Relaxed structures: Pm-3m TiRe(110) on P63mc AlN(11-20)

6 cells of TiRe(110) on 3 of AlN(11-20), with [1-11] along [1-100]; the film is strained by +0.1% and −1.7% in the plane and +1.1% along its normal. The learned potential PET-MAD placed the film on the substrate, for up to three pairs of terminations. DFT then relaxed up to 6 Å on each side of the interface, with the rest of the substrate held and the rest of the film rigid, and the same atoms of each slab alone.

The interface (72 Al, 72 N, 36 Re and 36 Ti atoms), relaxed in r2SCAN+rVV10:
216
Lattice="0 5.3721 0 -14.9154 0 0 0 0 43.2" pbc="T T F"
N -11.808 0.896 6.547
N -6.837 0.896 6.547
N -1.865 0.896 6.547
N -14.293 4.478 6.548
N -9.321 4.478 6.548
N -4.349 4.478 6.548
Al -10.046 0.734 6.719
Al -5.074 0.734 6.719
Al -0.102 0.734 6.719
Al -12.53 4.64 6.715
Al -7.559 4.64 6.715
Al -2.587 4.64 6.715
Al -12.428 1.804 8.031
Al -7.456 1.804 8.031
Al -2.484 1.804 8.031
Al -9.943 3.568 8.03
Al -4.971 3.568 8.03
Al 0.001 3.568 8.03
N -14.324 1.79 8.068
N -9.353 1.79 8.068
N -4.381 1.79 8.068
N -11.838 3.582 8.066
N -6.867 3.582 8.066
N -1.895 3.582 8.066
N -11.853 0.905 9.623
Al -9.953 0.891 9.643
N -6.881 0.905 9.623
Al -4.981 0.891 9.643
N -1.909 0.905 9.623
Al -0.009 0.891 9.643
N -14.338 4.468 9.623
Al -12.438 4.482 9.642
N -9.366 4.468 9.623
Al -7.466 4.482 9.642
N -4.395 4.468 9.623
Al -2.494 4.482 9.642
N -14.333 1.79 11.176
Al -12.438 1.794 11.178
N -9.361 1.79 11.176
Al -7.466 1.794 11.178
N -4.39 1.79 11.176
Al -2.494 1.794 11.178
N -11.848 3.582 11.175
Al -9.952 3.579 11.178
N -6.876 3.582 11.175
Al -4.98 3.579 11.178
N -1.904 3.582 11.175
Al -0.009 3.579 11.178
N -11.849 0.895 12.724
Al -9.952 0.895 12.724
N -6.878 0.895 12.724
Al -4.98 0.895 12.724
N -1.906 0.895 12.724
Al -0.008 0.895 12.724
N -14.335 4.477 12.724
Al -12.438 4.477 12.724
N -9.364 4.477 12.724
Al -7.466 4.477 12.724
N -4.392 4.477 12.724
Al -2.494 4.477 12.724
N -14.335 1.791 14.275
Al -12.438 1.791 14.275
N -9.364 1.791 14.275
Al -7.466 1.791 14.275
N -4.392 1.791 14.275
Al -2.494 1.791 14.275
N -11.849 3.581 14.275
Al -9.952 3.581 14.275
N -6.878 3.581 14.275
Al -4.98 3.581 14.275
N -1.906 3.581 14.275
Al -0.008 3.581 14.275
N -11.849 0.895 15.826
Al -9.952 0.895 15.826
N -6.878 0.895 15.826
Al -4.98 0.895 15.826
N -1.906 0.895 15.826
Al -0.008 0.895 15.826
N -14.335 4.477 15.826
Al -12.438 4.477 15.826
N -9.364 4.477 15.826
Al -7.466 4.477 15.826
N -4.392 4.477 15.826
Al -2.494 4.477 15.826
N -14.335 1.791 17.377
Al -12.438 1.791 17.377
N -9.364 1.791 17.377
Al -7.466 1.791 17.377
N -4.392 1.791 17.377
Al -2.494 1.791 17.377
N -11.849 3.581 17.377
Al -9.952 3.581 17.377
N -6.878 3.581 17.377
Al -4.98 3.581 17.377
N -1.906 3.581 17.377
Al -0.008 3.581 17.377
N -11.841 0.887 18.921
Al -9.945 0.904 18.946
N -6.885 0.91 18.938
Al -4.985 0.906 18.935
N -1.905 0.889 18.924
Al -0.007 0.88 18.921
N -14.325 4.464 18.927
Al -12.427 4.466 18.942
N -9.368 4.481 18.932
Al -7.469 4.488 18.926
N -4.392 4.488 18.916
Al -2.498 4.474 18.923
N -14.327 1.758 20.474
Al -12.429 1.761 20.471
N -9.36 1.807 20.515
Al -7.463 1.819 20.496
N -4.399 1.815 20.483
Al -2.503 1.786 20.471
Al -0.001 3.547 20.46
N -11.847 3.554 20.504
Al -9.951 3.596 20.49
N -6.884 3.611 20.476
Al -4.99 3.606 20.465
N -1.894 3.565 20.458
N -11.802 0.824 21.984
Al -0.013 0.833 22.008
N -1.891 0.854 22.011
N -14.314 4.439 22.018
N -9.361 4.513 22.039
Al -7.464 4.513 22.04
N -4.365 4.548 21.968
Al -2.494 4.464 22.007
Al -9.919 0.934 22.103
N -6.886 0.926 22.05
Al -4.998 0.945 22.065
Al -12.432 4.412 22.092
N -1.879 3.482 23.443
Al -12.416 1.635 23.506
N -14.274 1.731 23.476
Al -2.554 1.77 23.497
Al -0.048 3.461 23.46
N -6.792 3.601 23.488
Al -4.912 3.67 23.498
Al -7.418 1.834 23.633
N -4.394 1.865 23.575
Al -10.023 3.667 23.565
N -9.317 1.864 23.705
N -11.883 3.491 23.677
Ti -6.763 4.054 25.419
Ti -9.326 0.582 25.459
Re -14.193 1.587 25.52
Re -1.688 3.34 25.569
Re -11.66 5.127 25.591
Ti -4.236 2.276 25.686
Ti -11.645 2.455 25.811
Re -9.066 3.212 25.804
Re -4.301 4.986 25.81
Ti -1.674 0.645 25.91
Ti -14.096 4.27 25.934
Re -6.734 1.24 26.106
Re -7.869 5.163 27.789
Ti -12.837 0.654 27.945
Re -10.381 1.496 27.894
Re -2.908 1.557 27.927
Re -12.858 3.309 27.933
Re -5.429 3.306 27.903
Ti -10.389 4.225 27.913
Ti -2.925 4.194 27.943
Re -0.426 5.126 27.942
Ti -0.426 2.44 27.983
Ti -7.921 2.471 28.023
Ti -5.312 0.627 28.083
Ti -9.141 0.644 30.148
Re -9.142 3.338 30.147
Ti -1.661 0.645 30.166
Re -14.094 1.536 30.163
Re -6.655 1.53 30.16
Ti -11.611 2.428 30.155
Ti -4.151 2.436 30.171
Re -1.664 3.335 30.164
Ti -14.093 4.227 30.169
Ti -6.648 4.218 30.162
Re -11.615 5.11 30.15
Re -4.147 5.108 30.178
Ti -12.861 0.64 32.366
Ti -5.403 0.64 32.366
Re -10.373 1.534 32.358
Re -2.915 1.534 32.358
Ti -7.889 2.431 32.366
Ti -0.431 2.431 32.366
Re -12.859 3.325 32.358
Re -5.401 3.325 32.358
Ti -10.375 4.221 32.366
Ti -2.917 4.221 32.366
Re -7.887 5.116 32.358
Re -0.429 5.116 32.358
Ti -9.131 0.639 34.53
Ti -1.673 0.639 34.53
Ti -11.617 2.429 34.53
Ti -4.159 2.429 34.53
Ti -14.103 4.22 34.53
Ti -6.645 4.22 34.53
Re -14.101 1.534 34.592
Re -6.644 1.534 34.592
Re -9.13 3.324 34.592
Re -1.672 3.324 34.592
Re -11.616 5.115 34.592
Re -4.158 5.115 34.592
Ti -12.856 0.638 36.747
Ti -5.398 0.638 36.747
Re -10.372 1.531 36.669
Re -2.914 1.531 36.669
Ti -7.884 2.429 36.747
Ti -0.426 2.429 36.747
Re -12.858 3.322 36.669
Re -5.4 3.322 36.669
Ti -10.37 4.22 36.747
Ti -2.912 4.22 36.747
Re -7.886 5.112 36.669
Re -0.428 5.112 36.669

The strained slab of Pm-3m TiRe(110) alone (36 Re and 36 Ti atoms), relaxed in r2SCAN+rVV10:
72
Lattice="0 5.3721 0 -14.9154 0 0 0 0 24" pbc="T T F"
Ti -1.63 0.643 6.539
Ti -9.075 0.656 6.54
Re -14.057 1.549 6.513
Re -6.59 1.543 6.513
Ti -11.572 2.435 6.538
Ti -4.102 2.448 6.538
Re -9.085 3.339 6.512
Re -1.617 3.333 6.513
Ti -14.044 4.239 6.539
Ti -6.598 4.227 6.54
Re -11.561 5.125 6.51
Re -4.114 5.13 6.51
Ti -12.809 0.651 8.7
Ti -5.352 0.652 8.698
Re -10.324 1.546 8.682
Re -2.867 1.547 8.683
Ti -7.838 2.442 8.7
Ti -0.38 2.442 8.698
Re -12.808 3.337 8.683
Re -5.351 3.338 8.682
Ti -10.323 4.232 8.698
Ti -2.866 4.232 8.7
Re -7.837 5.128 8.683
Re -0.38 5.128 8.681
Ti -9.08 0.651 10.907
Ti -1.622 0.651 10.907
Re -14.052 1.547 10.901
Re -6.595 1.547 10.901
Ti -11.566 2.442 10.907
Ti -4.109 2.442 10.907
Re -9.081 3.337 10.901
Re -1.623 3.337 10.901
Ti -14.053 4.233 10.907
Ti -6.595 4.233 10.907
Re -11.566 5.128 10.901
Re -4.109 5.128 10.901
Ti -12.811 0.652 13.107
Ti -5.353 0.652 13.107
Re -10.323 1.546 13.1
Re -2.865 1.546 13.1
Ti -7.839 2.443 13.107
Ti -0.381 2.443 13.107
Re -12.809 3.337 13.1
Re -5.351 3.337 13.1
Ti -10.325 4.233 13.107
Ti -2.867 4.233 13.107
Re -7.837 5.128 13.1
Re -0.379 5.128 13.1
Ti -9.081 0.65 15.271
Ti -1.623 0.65 15.271
Re -14.051 1.545 15.333
Re -6.594 1.545 15.333
Ti -11.567 2.441 15.271
Ti -4.109 2.441 15.271
Re -9.08 3.336 15.333
Re -1.622 3.336 15.333
Ti -14.053 4.232 15.271
Ti -6.595 4.232 15.271
Re -11.566 5.127 15.333
Re -4.108 5.127 15.333
Re -10.322 1.543 17.41
Re -2.864 1.543 17.41
Re -12.808 3.333 17.41
Re -5.35 3.333 17.41
Re -7.836 5.124 17.41
Re -0.378 5.124 17.41
Ti -12.806 0.65 17.488
Ti -5.348 0.65 17.488
Ti -7.834 2.441 17.488
Ti -0.376 2.441 17.488
Ti -10.32 4.232 17.488
Ti -2.862 4.232 17.488
